Relaxed point defects in Ba5Nb2O11 (C2/c)

Each is one defect in a periodic cell, named by the atoms that it adds and removes. Nearby atoms may have rearranged, and its site needn't be the most stable one. Unless it was free, the lattice is the bulk crystal's, which may come from another functional.

One O vacancy (Ba30Nb12O65), relaxed in r2SCAN:
107
Lattice="0 10.4596 0 -9.1152 -15.6894 -0.0353 -0.5284 0 18.3632" pbc="T T T"
O -8.375 -10.255 -0.02
O -5.354 -4.989 0.001
O -2.372 0.305 0.003
Ba -6.17 -8.716 0.398
Ba -3.167 -3.47 0.424
Ba -0.111 1.775 0.417
O -1.28 7.846 1.927
O -7.374 -2.6 1.971
O -4.339 2.642 1.969
O -9.022 -5.332 2.144
O -6.005 -0.087 2.238
O -2.931 5.146 2.23
O -7.599 -7.802 2.334
O -4.557 -2.551 2.411
O -1.53 2.664 2.38
Ba -6.184 -5.237 2.534
Ba -3.144 0.017 2.545
Ba -0.09 5.229 2.561
Nb -9.172 -6.976 3.052
Nb -6.135 -1.746 3.126
Nb -3.092 3.49 3.117
O -4.51 -6.256 4.435
O -1.485 -1.05 4.392
O -7.573 -11.499 4.455
Ba -9.237 -13.962 4.572
Ba -6.231 -8.751 4.588
O -9.214 -8.518 4.572
O -7.928 -6.192 4.635
Ba -3.165 -3.536 4.611
O -6.222 -3.283 4.629
O -3.134 1.941 4.618
O -4.937 -0.936 4.733
O -1.844 4.249 4.721
Nb -0.193 8.711 6.025
Nb -6.331 -1.736 6.07
Nb -3.217 3.463 6.062
Ba -6.224 -5.254 6.59
Ba -3.217 -0.045 6.608
Ba -0.231 5.266 6.749
O -4.779 -7.782 6.834
O -1.733 -2.542 6.819
O -0.401 -0.03 6.809
O -7.853 -12.978 6.929
O -3.389 -5.291 6.887
O -6.531 -10.527 6.981
O -7.982 -7.675 7.138
O -4.992 -2.498 7.169
O -1.946 2.73 7.251
Ba -9.343 -14.16 8.75
Ba -6.236 -8.707 8.752
Ba -3.172 -3.564 8.784
O -6.913 -4.785 9.132
O -3.897 0.414 9.148
O -5.632 -5.546 9.177
O -2.619 -0.361 9.174
O -0.719 5.913 9.182
Ba -6.316 -1.843 9.542
Ba -3.381 3.492 9.581
Ba -0.348 8.569 9.576
O -1.562 2.642 11.148
O -6.442 -10.314 11.208
O -7.624 -7.727 11.207
O -4.604 -2.57 11.218
O -9.347 -5.116 11.34
O -7.886 -2.65 11.441
O -3.243 5.338 11.391
O -4.823 2.512 11.498
Ba -0.379 5.261 11.641
O -1.801 7.809 11.595
Ba -6.44 -5.255 11.713
Ba -3.354 -0.017 11.713
Nb -9.424 -13.927 12.243
Nb -6.398 -8.739 12.25
Nb -3.353 -3.487 12.326
O -7.848 -9.387 13.565
O -4.803 -4.178 13.622
O -1.762 1.072 13.601
Ba -9.474 -6.942 13.699
Ba -6.474 -1.736 13.733
Ba -3.427 3.517 13.748
O -9.442 -12.412 13.768
O -6.383 -7.186 13.805
O -8.193 -4.274 13.805
O -5.198 0.891 13.779
O -3.386 -1.952 13.851
O -2.134 6.175 13.88
Nb -6.558 -8.728 15.195
Nb -0.478 1.732 15.223
Nb -3.514 -3.492 15.259
Ba -9.561 -10.456 15.761
Ba -6.52 -5.21 15.78
Ba -3.499 0.021 15.788
O -6.736 -10.464 15.96
O -8.073 -7.947 16.026
O -3.705 -5.226 16.021
O -0.662 0.006 15.999
O -1.995 2.537 16.037
O -5.052 -2.715 16.063
O -8.271 -13.278 16.36
O -5.214 -8.072 16.353
O -2.213 -2.818 16.449
Ba -9.582 -6.901 17.902
Ba -6.576 -1.666 17.913
Ba -3.524 3.542 17.928
O -7.155 -5.766 18.319
O -4.191 -0.448 18.333
O -1.077 4.682 18.344
